Relaxed structures from a DFT study of interstitial S inside the layer in free-standing monolayer GaS

They can include metastable forms and reference structures, such as a clean host or a free molecule. Learned potentials proposed many of the starting structures, and made any amorphous part.

A slab (Ga72S73, charge -2), relaxed in HSE06:
145
Lattice="21.5908 0 0 -10.7954 18.6982 0 0 0 21" pbc="T T F"
S 8.759 17.522 7.784
S 0.04 2.17 8.027
S -8.896 17.648 8.028
S 14.41 2.072 8.149
S 5.371 11.406 8.133
S 8.999 11.444 8.148
S 3.557 14.519 8.149
S 1.767 17.647 8.133
S 7.209 2.081 8.182
S 10.808 2.082 8.151
S -1.782 5.164 8.227
S 1.809 5.176 8.178
S 5.407 5.202 8.182
S 9.01 5.202 8.159
S 12.612 5.199 8.155
S 16.215 5.175 8.167
S -3.598 8.297 8.17
S -0.008 8.287 8.182
S 3.591 8.294 8.165
S 7.207 8.319 8.151
S 10.808 8.323 8.155
S 14.401 8.314 8.17
S -5.409 11.434 8.17
S -1.817 11.416 8.163
S 1.775 11.407 8.155
S 12.589 11.455 8.167
S -3.623 14.548 8.183
S -0.029 14.532 8.155
S 7.14 14.508 8.157
S -7.214 14.573 8.228
S 5.338 17.628 8.158
S -5.411 17.679 8.18
S -1.818 17.661 8.166
S 18.028 2.019 8.259
S 3.616 2.088 8.292
S 10.763 14.603 8.259
Ga 10.666 18.624 8.564
Ga 9.012 3.119 9.226
Ga 12.62 3.11 9.215
Ga 16.216 3.088 9.247
Ga 3.576 6.211 9.245
Ga 7.207 6.246 9.226
Ga 10.813 6.243 9.218
Ga 14.42 6.225 9.226
Ga -1.801 9.337 9.235
Ga 1.791 9.332 9.229
Ga 5.389 9.343 9.211
Ga -5.389 9.354 9.233
Ga 9.004 9.374 9.215
Ga 12.601 9.376 9.226
Ga 3.58 12.449 9.214
Ga -3.61 12.47 9.235
Ga -0.017 12.456 9.222
Ga 7.169 12.453 9.213
Ga 10.783 12.5 9.247
Ga -1.819 15.583 9.23
Ga 1.775 15.574 9.214
Ga 5.361 15.56 9.237
Ga -3.63 18.69 9.245
Ga -0.01 18.694 9.212
Ga 3.573 18.68 9.213
Ga -1.73 3.048 9.292
Ga 5.434 3.137 9.282
Ga -3.582 6.214 9.25
Ga 0.04 6.197 9.265
Ga -7.205 12.49 9.251
Ga -5.409 15.635 9.266
Ga -9.021 15.676 9.293
Ga 8.901 15.664 9.28
Ga 7.22 18.575 9.28
Ga 3.52 0.031 9.385
Ga 1.787 3.038 9.381
S 10.076 18.283 10.645
Ga 1.085 0.626 11.396
Ga 9.033 3.125 11.685
Ga 12.632 3.112 11.676
Ga 16.24 3.079 11.7
Ga 5.467 3.156 11.733
Ga -3.574 6.215 11.707
Ga 0.035 6.227 11.734
Ga 10.82 6.247 11.677
Ga 14.425 6.225 11.688
Ga 3.611 6.264 11.711
Ga 7.223 6.261 11.685
Ga -1.802 9.345 11.694
Ga 1.796 9.345 11.691
Ga -5.387 9.355 11.694
Ga 5.399 9.357 11.668
Ga 9.011 9.383 11.675
Ga 12.603 9.38 11.687
Ga 7.159 12.449 11.667
Ga -7.2 12.496 11.707
Ga -3.603 12.465 11.695
Ga -0.013 12.458 11.683
Ga 3.582 12.452 11.677
Ga 10.786 12.525 11.7
Ga -5.385 15.614 11.735
Ga -1.804 15.58 11.691
Ga 1.779 15.574 11.677
Ga 5.365 15.563 11.706
Ga -3.564 18.694 11.711
Ga 0.008 18.695 11.669
Ga 3.565 18.674 11.667
Ga -1.66 3.026 11.759
Ga 1.839 3.228 11.826
Ga -9.005 15.748 11.76
Ga 8.886 15.727 11.792
Ga 7.267 18.53 11.792
Ga -7.077 18.675 11.829
S 18.034 2.026 12.71
S 10.83 2.08 12.739
S 14.405 2.063 12.744
S 9.026 5.212 12.744
S 12.613 5.197 12.741
S 7.216 8.339 12.739
S 10.807 8.325 12.741
S 14.398 8.313 12.744
S 1.782 11.421 12.748
S 5.37 11.403 12.746
S 8.989 11.444 12.743
S -0.013 14.53 12.749
S 3.546 14.513 12.746
S 10.771 14.605 12.71
S 1.765 17.648 12.746
S 3.706 2.139 12.801
S 7.267 2.088 12.775
S -1.785 5.188 12.757
S 5.442 5.249 12.775
S 16.208 5.177 12.762
S -3.598 8.309 12.763
S -0.006 8.331 12.767
S 3.617 8.347 12.756
S -5.399 11.428 12.763
S -1.806 11.422 12.757
S 12.588 11.448 12.762
S 7.107 14.448 12.756
S -3.583 14.527 12.767
S -7.195 14.559 12.757
S 5.27 17.629 12.756
S -1.758 17.657 12.757
S 1.856 5.344 12.887
S -5.237 17.633 12.889
S 0.105 2.235 12.986
S -8.807 17.672 12.986
S 8.605 17.434 13.216

A slab (Ga72S73, charge +2), relaxed in HSE06:
145
Lattice="21.5908 0 0 -10.7954 18.6982 0 0 0 21" pbc="T T F"
S 8.807 17.786 7.553
S -8.851 17.621 7.95
S 0.006 2.102 8.177
S 3.622 2.082 8.203
S 7.209 2.085 8.191
S 10.795 2.084 8.198
S 14.38 2.092 8.186
S 17.981 2.067 8.244
S -1.796 5.179 8.203
S 1.802 5.178 8.208
S 5.405 5.197 8.196
S 9.001 5.199 8.195
S 12.596 5.202 8.197
S 16.193 5.195 8.198
S -3.594 8.304 8.202
S 0.004 8.3 8.201
S 3.6 8.305 8.197
S 7.201 8.311 8.196
S 10.802 8.31 8.192
S 14.398 8.315 8.197
S -5.394 11.427 8.198
S -1.794 11.421 8.201
S 1.805 11.423 8.199
S 5.403 11.429 8.197
S 9.007 11.416 8.166
S 12.592 11.437 8.207
S -7.181 14.547 8.213
S -3.586 14.541 8.191
S -0.001 14.542 8.197
S 3.585 14.545 8.188
S 7.127 14.52 8.221
S 10.9 14.534 8.157
Ga 9.01 15.68 8.24
S -5.385 17.669 8.229
S -1.797 17.661 8.193
S 1.789 17.665 8.198
S 5.365 17.683 8.197
Ga 10.772 18.576 8.573
Ga 7.196 18.669 9.238
Ga 3.608 0.016 9.255
Ga 7.225 0.019 9.271
Ga 10.783 0.011 9.267
Ga 14.344 0.039 9.268
Ga 1.844 3.115 9.274
Ga 5.435 3.13 9.269
Ga 9.002 3.125 9.267
Ga 12.58 3.131 9.267
Ga 16.15 3.137 9.274
Ga 19.777 3.125 9.279
Ga -3.6 6.232 9.27
Ga 0.002 6.231 9.271
Ga 3.609 6.23 9.268
Ga 7.206 6.228 9.265
Ga 10.797 6.229 9.266
Ga 14.392 6.238 9.267
Ga -5.39 9.348 9.267
Ga -1.794 9.344 9.269
Ga 1.8 9.342 9.267
Ga 5.395 9.333 9.263
Ga 9.005 9.317 9.259
Ga 12.601 9.335 9.264
Ga 7.218 12.381 9.264
Ga 10.782 12.411 9.264
Ga -7.177 12.461 9.27
Ga -3.589 12.464 9.266
Ga 0 12.463 9.266
Ga 3.589 12.463 9.264
Ga -5.361 15.578 9.27
Ga -1.796 15.586 9.266
Ga 1.775 15.589 9.265
Ga 5.302 15.64 9.268
Ga -8.919 15.687 9.259
S 10.17 17.581 10.503
Ga 3.609 0.016 11.747
Ga 7.226 0.019 11.73
Ga 10.783 0.011 11.732
Ga 14.345 0.038 11.731
Ga 1.846 3.118 11.731
Ga 5.436 3.131 11.732
Ga 9.003 3.126 11.732
Ga 12.58 3.131 11.733
Ga 16.15 3.137 11.731
Ga 19.777 3.127 11.729
Ga -3.6 6.234 11.734
Ga 0.003 6.232 11.733
Ga 3.61 6.232 11.732
Ga 7.207 6.229 11.73
Ga 10.797 6.23 11.73
Ga 14.391 6.239 11.732
Ga -5.391 9.349 11.731
Ga -1.794 9.345 11.732
Ga 1.801 9.344 11.73
Ga 5.397 9.335 11.728
Ga 9.006 9.319 11.729
Ga 12.601 9.337 11.728
Ga 7.221 12.383 11.715
Ga 10.784 12.414 11.724
Ga -7.177 12.462 11.725
Ga -3.589 12.465 11.731
Ga 0.001 12.463 11.729
Ga 3.591 12.464 11.725
Ga -5.36 15.578 11.728
Ga -1.795 15.586 11.731
Ga 1.777 15.589 11.73
Ga 5.304 15.641 11.719
Ga -8.919 15.687 11.738
Ga 7.199 18.671 11.768
Ga 10.773 18.581 12.433
S 7.139 14.527 12.748
Ga 9.021 15.691 12.718
S 0.008 2.107 12.829
S 3.624 2.082 12.799
S 7.21 2.085 12.81
S 10.794 2.084 12.801
S 14.378 2.091 12.815
S 17.98 2.069 12.762
S -1.796 5.182 12.803
S 1.804 5.181 12.795
S 5.407 5.199 12.802
S 9.001 5.201 12.801
S 12.595 5.203 12.801
S 16.192 5.197 12.805
S -3.595 8.306 12.799
S 0.006 8.303 12.8
S 3.604 8.309 12.799
S 7.202 8.314 12.795
S 10.801 8.312 12.8
S 14.396 8.318 12.799
S -5.394 11.429 12.799
S -1.793 11.423 12.797
S 1.808 11.426 12.795
S 5.408 11.434 12.789
S 9.006 11.419 12.818
S 12.591 11.439 12.784
S -7.181 14.546 12.782
S -3.585 14.541 12.807
S 0.001 14.542 12.799
S 3.59 14.544 12.802
S 10.901 14.534 12.836
S -5.384 17.668 12.772
S -1.796 17.66 12.806
S 1.79 17.664 12.8
S 5.365 17.679 12.799
S -8.851 17.62 13.05
S 8.808 17.784 13.447

A slab (Ga72S73, charge +2), relaxed in HSE06:
145
Lattice="21.5908 0 0 -10.7954 18.6982 0 0 0 21" pbc="T T F"
S 0.222 2.205 7.563
S 17.904 2.002 8.099
S 8.886 17.612 8.082
S 3.63 2.111 8.211
S 7.209 2.081 8.202
S 10.799 2.074 8.198
S 14.396 2.072 8.221
S 1.845 5.204 8.21
S 5.429 5.211 8.186
S 9.008 5.197 8.199
S 12.593 5.192 8.197
S 16.176 5.184 8.172
S -3.593 8.285 8.199
S 0.001 8.301 8.185
S 3.608 8.318 8.203
S 7.206 8.318 8.199
S 10.8 8.312 8.199
S 14.395 8.306 8.204
S -5.404 11.422 8.204
S -1.808 11.412 8.207
S 1.792 11.418 8.203
S 5.397 11.43 8.198
S 8.994 11.424 8.197
S 12.592 11.427 8.204
S -3.615 14.542 8.207
S -0.014 14.534 8.204
S 3.583 14.529 8.201
S 7.194 14.545 8.222
S 10.78 14.531 8.174
S -7.216 14.56 8.198
S 5.356 17.634 8.188
S -5.406 17.665 8.185
S -1.81 17.657 8.203
S 1.781 17.652 8.201
S -1.777 5.163 8.346
S -9.015 17.694 8.343
Ga 21.477 0.182 8.568
Ga -1.694 2.932 8.555
Ga 1.806 3.12 9.226
Ga 7.201 0.003 9.268
Ga 10.783 -0.002 9.271
Ga 3.677 0.059 9.283
Ga 9.012 3.123 9.27
Ga 12.578 3.122 9.272
Ga 16.164 3.145 9.268
Ga 5.452 3.158 9.271
Ga 7.225 6.248 9.269
Ga 10.798 6.239 9.27
Ga 14.37 6.236 9.267
Ga 17.909 6.238 9.282
Ga 0.095 6.273 9.284
Ga 3.663 6.258 9.271
Ga -1.798 9.34 9.271
Ga 9.004 9.346 9.27
Ga 12.591 9.346 9.27
Ga 16.191 9.345 9.269
Ga 1.804 9.351 9.268
Ga 5.413 9.358 9.27
Ga 7.194 12.446 9.272
Ga 10.787 12.441 9.267
Ga -3.604 12.462 9.271
Ga -0.008 12.459 9.272
Ga 3.592 12.454 9.271
Ga 14.389 12.464 9.268
Ga 9.007 15.544 9.266
Ga 12.558 15.508 9.282
Ga -5.405 15.587 9.27
Ga -1.809 15.578 9.271
Ga 1.783 15.571 9.271
Ga 5.366 15.561 9.273
Ga 3.567 18.679 9.273
Ga 7.137 18.653 9.267
S 20.556 1.446 10.498
Ga 7.2 0.003 11.736
Ga 10.783 -0.002 11.735
Ga 3.676 0.058 11.72
Ga 9.013 3.123 11.735
Ga 12.579 3.121 11.734
Ga 16.165 3.144 11.737
Ga 5.453 3.158 11.731
Ga 7.225 6.248 11.735
Ga 10.798 6.239 11.735
Ga 14.37 6.236 11.737
Ga 17.909 6.239 11.723
Ga 0.095 6.274 11.721
Ga 3.663 6.258 11.732
Ga -1.798 9.34 11.735
Ga 9.004 9.346 11.735
Ga 12.591 9.346 11.734
Ga 16.191 9.346 11.736
Ga 1.805 9.351 11.736
Ga 5.413 9.358 11.735
Ga 7.194 12.446 11.733
Ga 10.787 12.441 11.737
Ga -3.605 12.462 11.733
Ga -0.008 12.459 11.734
Ga 3.592 12.454 11.735
Ga 14.389 12.464 11.735
Ga 9.007 15.544 11.737
Ga 12.558 15.508 11.722
Ga -5.405 15.587 11.734
Ga -1.809 15.578 11.734
Ga 1.783 15.571 11.736
Ga 5.366 15.56 11.733
Ga 3.566 18.679 11.733
Ga 7.136 18.65 11.735
Ga 1.807 3.121 11.776
Ga 21.478 0.18 12.432
Ga -1.694 2.934 12.447
S -1.777 5.165 12.66
S -9.015 17.694 12.661
S 3.63 2.112 12.792
S 7.209 2.081 12.801
S 10.799 2.074 12.807
S 14.397 2.073 12.784
S 1.846 5.204 12.794
S 5.429 5.211 12.817
S 9.008 5.197 12.805
S 12.592 5.192 12.807
S 16.176 5.184 12.832
S -3.593 8.285 12.806
S 0.002 8.301 12.82
S 3.609 8.318 12.801
S 7.206 8.317 12.805
S 10.8 8.312 12.806
S 14.394 8.306 12.8
S -5.405 11.422 12.8
S -1.808 11.412 12.798
S 1.792 11.418 12.802
S 5.397 11.43 12.807
S 8.994 11.424 12.808
S 12.592 11.427 12.8
S -3.616 14.542 12.798
S -0.014 14.534 12.802
S 3.583 14.529 12.806
S 7.195 14.545 12.783
S 10.78 14.53 12.829
S -7.216 14.56 12.805
S 5.356 17.634 12.817
S -5.407 17.665 12.819
S -1.811 17.657 12.802
S 1.781 17.652 12.806
S 17.905 2.001 12.903
S 8.887 17.614 12.92
S 0.221 2.203 13.437

A slab (Ga72S73, charge +1, net moment 1 μB), relaxed in HSE06:
145
Lattice="21.5908 0 0 -10.7954 18.6982 0 0 0 21" pbc="T T F"
S -8.815 17.617 7.751
S 8.829 17.605 7.871
S -0.01 2.158 8.05
S 3.599 2.058 8.249
S 7.204 2.084 8.19
S 10.794 2.081 8.203
S 14.383 2.084 8.191
S 17.978 2.077 8.227
S -1.805 5.181 8.221
S 1.798 5.175 8.219
S 5.398 5.191 8.197
S 8.996 5.2 8.201
S 12.589 5.201 8.201
S 16.184 5.197 8.197
S -3.6 8.306 8.201
S -0.002 8.301 8.198
S 3.595 8.302 8.202
S 7.196 8.314 8.205
S 10.791 8.318 8.204
S 14.39 8.317 8.206
S -5.395 11.428 8.196
S -1.8 11.42 8.206
S 1.798 11.419 8.203
S 5.396 11.426 8.205
S 8.995 11.439 8.19
S 12.589 11.433 8.178
S -3.579 14.535 8.181
S 0.003 14.54 8.203
S 3.587 14.539 8.192
S 7.18 14.541 8.206
S -5.379 17.668 8.219
S -1.794 17.66 8.202
S 1.797 17.66 8.197
S 5.39 17.666 8.244
S -7.176 14.546 8.306
S 10.768 14.59 8.341
Ga 10.795 18.626 8.433
Ga -8.995 15.729 9.105
Ga -7.244 18.647 9.241
Ga 7.232 18.684 9.249
Ga 7.222 0.02 9.271
Ga 10.8 0.003 9.268
Ga 14.369 0.016 9.272
Ga 1.786 3.095 9.267
Ga 5.425 3.125 9.272
Ga 9 3.124 9.268
Ga 12.588 3.124 9.268
Ga 16.159 3.13 9.271
Ga 19.784 3.1 9.265
Ga -0.001 6.234 9.271
Ga 3.606 6.23 9.27
Ga 7.197 6.235 9.268
Ga 10.792 6.237 9.269
Ga 14.385 6.236 9.268
Ga 17.977 6.233 9.27
Ga -5.395 9.347 9.268
Ga -1.798 9.341 9.269
Ga 1.797 9.342 9.268
Ga 5.392 9.347 9.269
Ga 8.992 9.355 9.267
Ga 12.589 9.351 9.266
Ga 10.794 12.42 9.278
Ga 14.391 12.413 9.276
Ga -3.592 12.465 9.268
Ga 0.002 12.461 9.269
Ga 3.592 12.464 9.268
Ga 7.191 12.464 9.271
Ga -5.318 15.601 9.277
Ga -1.788 15.581 9.267
Ga 1.798 15.584 9.268
Ga 5.372 15.567 9.271
Ga 8.916 15.699 9.26
S 11.145 17.861 10.5
Ga 7.222 0.02 11.729
Ga 10.8 0.003 11.731
Ga 14.369 0.016 11.727
Ga 1.786 3.095 11.733
Ga 5.425 3.125 11.728
Ga 9 3.124 11.732
Ga 12.588 3.124 11.732
Ga 16.159 3.13 11.729
Ga 19.784 3.1 11.735
Ga -0.001 6.234 11.729
Ga 3.606 6.23 11.73
Ga 7.197 6.235 11.732
Ga 10.792 6.237 11.731
Ga 14.385 6.236 11.732
Ga 17.977 6.233 11.73
Ga -5.395 9.347 11.732
Ga -1.798 9.341 11.731
Ga 1.797 9.342 11.731
Ga 5.392 9.347 11.731
Ga 8.992 9.355 11.733
Ga 12.589 9.351 11.734
Ga 10.794 12.42 11.722
Ga 14.391 12.413 11.723
Ga -3.592 12.465 11.732
Ga 0.002 12.461 11.731
Ga 3.592 12.464 11.732
Ga 7.191 12.464 11.729
Ga -5.318 15.601 11.723
Ga -1.788 15.581 11.733
Ga 1.798 15.584 11.732
Ga 5.372 15.567 11.729
Ga 8.916 15.699 11.74
Ga -7.244 18.647 11.759
Ga 7.232 18.684 11.751
Ga -8.995 15.729 11.895
Ga 10.795 18.626 12.567
S -7.177 14.547 12.694
S 10.768 14.59 12.658
S 3.599 2.059 12.751
S 7.204 2.084 12.809
S 10.794 2.081 12.796
S 14.383 2.084 12.808
S 17.977 2.077 12.773
S -1.805 5.181 12.779
S 1.798 5.175 12.781
S 5.398 5.191 12.803
S 8.996 5.2 12.799
S 12.589 5.201 12.799
S 16.184 5.197 12.803
S -3.6 8.306 12.798
S -0.002 8.301 12.802
S 3.595 8.302 12.798
S 7.195 8.314 12.795
S 10.791 8.318 12.796
S 14.39 8.317 12.794
S -5.395 11.429 12.804
S -1.8 11.42 12.794
S 1.798 11.419 12.797
S 5.396 11.426 12.795
S 8.995 11.439 12.81
S 12.589 11.433 12.821
S -3.579 14.535 12.819
S 0.003 14.54 12.796
S 3.587 14.539 12.808
S 7.18 14.541 12.794
S -5.379 17.668 12.781
S -1.794 17.66 12.797
S 1.797 17.66 12.803
S 5.39 17.666 12.756
S -0.01 2.158 12.95
S 8.828 17.605 13.129
S -8.815 17.616 13.249

A slab (Ga72S73, charge +1, net moment 1 μB), relaxed in HSE06:
145
Lattice="21.5908 0 0 -10.7954 18.6982 0 0 0 21" pbc="T T F"
S 0.056 2.263 7.751
S 8.868 17.548 7.872
S -8.928 17.618 8.049
S 3.584 2.094 8.249
S 7.196 2.087 8.197
S 10.8 2.081 8.204
S 14.405 2.077 8.19
S 1.819 5.213 8.219
S 5.409 5.203 8.191
S 9.003 5.197 8.201
S 12.601 5.194 8.204
S 16.199 5.193 8.179
S -3.593 8.318 8.196
S 0.005 8.338 8.181
S 3.604 8.322 8.202
S 7.202 8.314 8.203
S 10.801 8.309 8.201
S 14.4 8.31 8.206
S -5.4 11.434 8.201
S -1.803 11.436 8.206
S 1.8 11.437 8.203
S 5.399 11.431 8.197
S 8.999 11.421 8.192
S 12.595 11.424 8.196
S 3.591 14.541 8.192
S 7.201 14.54 8.243
S 10.79 14.538 8.227
S -7.209 14.552 8.221
S -3.605 14.553 8.197
S -0.006 14.552 8.203
S -5.412 17.675 8.219
S -1.806 17.667 8.201
S 1.8 17.665 8.205
S 5.389 17.652 8.206
S 18.021 2.037 8.342
S -1.783 5.216 8.306
Ga 21.531 0.043 8.433
Ga -1.668 3.05 9.106
Ga 1.733 3.108 9.241
Ga 9.003 15.625 9.249
Ga 3.575 0.006 9.267
Ga 7.2 0.015 9.27
Ga 10.793 0.003 9.269
Ga 14.391 0.002 9.27
Ga 5.421 3.142 9.272
Ga 9 3.123 9.268
Ga 12.599 3.116 9.267
Ga 16.156 3.144 9.278
Ga 7.208 6.239 9.268
Ga 10.799 6.235 9.269
Ga 14.395 6.234 9.266
Ga 0.059 6.299 9.277
Ga 3.631 6.252 9.271
Ga 17.948 6.263 9.276
Ga 9.002 9.346 9.268
Ga 12.595 9.347 9.268
Ga -5.396 9.359 9.268
Ga -1.794 9.362 9.268
Ga 1.806 9.366 9.267
Ga 5.405 9.358 9.268
Ga 7.201 12.443 9.272
Ga 10.792 12.437 9.271
Ga -3.603 12.478 9.269
Ga 0 12.476 9.269
Ga 3.601 12.47 9.268
Ga 14.389 12.459 9.27
Ga -5.395 15.588 9.271
Ga -1.805 15.59 9.268
Ga 1.797 15.584 9.268
Ga 5.374 15.573 9.271
Ga 12.579 15.591 9.265
Ga 7.26 18.577 9.26
S 21.044 0.727 10.5
Ga 3.575 0.006 11.733
Ga 7.2 0.015 11.73
Ga 10.793 0.003 11.731
Ga 14.391 0.002 11.729
Ga 5.421 3.142 11.728
Ga 9 3.123 11.732
Ga 12.599 3.116 11.733
Ga 16.156 3.144 11.722
Ga 7.208 6.239 11.732
Ga 10.799 6.235 11.731
Ga 14.395 6.234 11.734
Ga 0.058 6.299 11.723
Ga 3.631 6.252 11.729
Ga 17.949 6.263 11.723
Ga 9.002 9.346 11.732
Ga 12.595 9.347 11.732
Ga -5.396 9.359 11.732
Ga -1.794 9.362 11.732
Ga 1.806 9.366 11.733
Ga 5.405 9.358 11.731
Ga 7.201 12.443 11.727
Ga 10.792 12.437 11.729
Ga -3.603 12.478 11.731
Ga 0 12.476 11.73
Ga 3.601 12.47 11.731
Ga 14.389 12.459 11.73
Ga -5.395 15.588 11.728
Ga -1.805 15.59 11.731
Ga 1.797 15.584 11.732
Ga 5.374 15.573 11.729
Ga 12.579 15.591 11.735
Ga 7.26 18.577 11.74
Ga 1.733 3.108 11.759
Ga 9.003 15.625 11.751
Ga -1.668 3.049 11.893
Ga 21.531 0.043 12.568
S 18.021 2.037 12.658
S -1.783 5.216 12.693
S 3.585 2.094 12.751
S 7.196 2.087 12.803
S 10.8 2.081 12.795
S 14.405 2.077 12.809
S 1.819 5.213 12.781
S 5.409 5.203 12.809
S 9.003 5.197 12.799
S 12.601 5.194 12.796
S 16.199 5.193 12.82
S -3.593 8.318 12.804
S 0.005 8.338 12.819
S 3.604 8.322 12.797
S 7.202 8.314 12.797
S 10.801 8.309 12.799
S 14.4 8.31 12.794
S -5.4 11.434 12.798
S -1.803 11.436 12.793
S 1.8 11.437 12.796
S 5.399 11.431 12.803
S 8.999 11.421 12.808
S 12.595 11.424 12.803
S 3.591 14.541 12.807
S 7.201 14.54 12.757
S 10.79 14.538 12.772
S -7.209 14.551 12.778
S -3.605 14.553 12.802
S -0.006 14.552 12.797
S -5.412 17.675 12.781
S -1.806 17.667 12.798
S 1.8 17.664 12.795
S 5.389 17.652 12.794
S -8.928 17.617 12.951
S 8.868 17.548 13.128
S 0.056 2.263 13.249

A slab (Ga72S73), relaxed in HSE06:
145
Lattice="21.5908 0 0 -10.7954 18.6982 0 0 0 21" pbc="T T F"
S -8.84 17.57 7.794
S -0.023 2.225 7.919
S 8.847 17.605 7.895
S 7.189 2.072 8.202
S 10.789 2.078 8.212
S 14.385 2.084 8.2
S 17.988 2.08 8.245
S -1.808 5.19 8.239
S 1.799 5.179 8.233
S 5.394 5.184 8.201
S 8.992 5.194 8.211
S 12.587 5.199 8.21
S 16.184 5.199 8.2
S -3.597 8.31 8.206
S 0.003 8.309 8.2
S 3.6 8.305 8.209
S 7.198 8.312 8.214
S 10.794 8.317 8.211
S 14.391 8.317 8.212
S -5.391 11.424 8.21
S -1.791 11.42 8.21
S 1.806 11.423 8.212
S 5.404 11.43 8.209
S 9.004 11.438 8.2
S 12.596 11.439 8.203
S -7.172 14.533 8.206
S -3.578 14.532 8.202
S 0.01 14.54 8.21
S 3.601 14.542 8.2
S 7.21 14.553 8.233
S -5.382 17.646 8.216
S -1.795 17.656 8.209
S 1.8 17.659 8.206
S 5.396 17.669 8.241
S 3.571 2.045 8.273
S 10.811 14.59 8.281
Ga 10.795 18.692 8.402
Ga -7.273 18.608 9.249
Ga 14.379 0.013 9.276
Ga -1.762 3.087 9.257
Ga 1.73 3.068 9.261
Ga 5.398 3.11 9.276
Ga 8.984 3.114 9.274
Ga 12.586 3.121 9.274
Ga 16.168 3.131 9.275
Ga 0.004 6.241 9.277
Ga 3.605 6.227 9.275
Ga 7.189 6.229 9.274
Ga 10.788 6.239 9.276
Ga 14.386 6.24 9.274
Ga 17.975 6.24 9.276
Ga -1.794 9.344 9.274
Ga 1.801 9.344 9.274
Ga -5.394 9.352 9.275
Ga 5.397 9.351 9.275
Ga 8.997 9.361 9.274
Ga 12.592 9.364 9.274
Ga -7.191 12.47 9.275
Ga -3.59 12.462 9.275
Ga 0.006 12.462 9.275
Ga 3.604 12.468 9.274
Ga 7.206 12.467 9.275
Ga 10.801 12.472 9.277
Ga -5.376 15.567 9.275
Ga -1.792 15.577 9.275
Ga 1.807 15.581 9.274
Ga 5.393 15.574 9.277
Ga -8.947 15.688 9.25
Ga 9.002 15.681 9.26
Ga -3.599 18.693 9.276
Ga -0.001 18.695 9.275
Ga 7.246 18.676 9.254
S -10.295 18.313 10.499
Ga 14.379 0.013 11.731
Ga -1.763 3.087 11.745
Ga 1.731 3.068 11.74
Ga 5.399 3.11 11.729
Ga 8.984 3.114 11.737
Ga 12.586 3.121 11.737
Ga 16.167 3.132 11.73
Ga 0.004 6.241 11.731
Ga 3.605 6.227 11.732
Ga 7.189 6.229 11.737
Ga 10.788 6.239 11.737
Ga 14.386 6.24 11.737
Ga 17.975 6.24 11.731
Ga -1.794 9.344 11.737
Ga 1.801 9.344 11.737
Ga -5.395 9.352 11.736
Ga 5.397 9.352 11.736
Ga 8.997 9.362 11.737
Ga 12.592 9.364 11.737
Ga -7.191 12.472 11.734
Ga -3.59 12.462 11.737
Ga 0.006 12.463 11.737
Ga 3.604 12.468 11.737
Ga 7.206 12.467 11.732
Ga 10.801 12.471 11.728
Ga -5.379 15.568 11.737
Ga -1.792 15.578 11.737
Ga 1.806 15.581 11.737
Ga 5.393 15.574 11.731
Ga -8.951 15.691 11.749
Ga 9.002 15.68 11.741
Ga -3.601 18.693 11.734
Ga -0.002 18.695 11.736
Ga 7.246 18.677 11.747
Ga -7.277 18.61 11.751
Ga 10.795 18.692 12.596
S 3.57 2.044 12.729
S 10.81 14.591 12.722
S 7.188 2.072 12.807
S 10.789 2.078 12.799
S 14.386 2.084 12.808
S 17.988 2.079 12.758
S -1.808 5.189 12.767
S 1.799 5.177 12.772
S 5.393 5.183 12.808
S 8.991 5.194 12.8
S 12.587 5.199 12.801
S 16.184 5.198 12.808
S -3.597 8.309 12.804
S 0.003 8.308 12.809
S 3.6 8.304 12.801
S 7.197 8.312 12.797
S 10.794 8.317 12.8
S 14.391 8.317 12.799
S -5.392 11.425 12.8
S -1.791 11.42 12.801
S 1.807 11.423 12.8
S 5.405 11.43 12.801
S 9.004 11.44 12.808
S 12.595 11.44 12.806
S -7.176 14.535 12.801
S -3.579 14.533 12.808
S 0.01 14.541 12.801
S 3.601 14.542 12.81
S 7.211 14.554 12.773
S -5.386 17.648 12.79
S -1.796 17.657 12.801
S 1.8 17.66 12.804
S 5.397 17.67 12.765
S -0.023 2.224 13.079
S 8.848 17.606 13.103
S -8.842 17.572 13.206
